Relaxed structures: Ag3Sn with Ga on 2 of 6 Sn sites

The cell and atoms relaxed within their starting symmetry. The learned potential PET-MAD chose the sites of any additives.

The crystal (Ag18Ga2Sn4), relaxed in r2SCAN:
{"group": "P-1", "cell": {"a": 7.004, "b": 7.605, "c": 9.208, "alpha": 79.67, "beta": 86.9, "gamma": 64.89}, "sites": [["Ag", "2i", 0.0258, 0.3661, 0.134], ["Ag", "2i", 0.1161, 0.6932, 0.5574], ["Ag", "2i", 0.1443, 0.3049, 0.7031], ["Ag", "2i", 0.1984, 0.0309, 0.9737], ["Ag", "2i", 0.2297, 0.6373, 0.1046], ["Ag", "2i", 0.3093, 0.9726, 0.5311], ["Ag", "2i", 0.3649, 0.6877, 0.8105], ["Ag", "2i", 0.4483, 0.0285, 0.2132], ["Ag", "2i", 0.4759, 0.6407, 0.3559], ["Ga", "2i", 0.3828, 0.3092, 0.943], ["Sn", "2i", 0.0516, 0.9749, 0.2735], ["Sn", "2i", 0.2799, 0.3616, 0.3891]]}
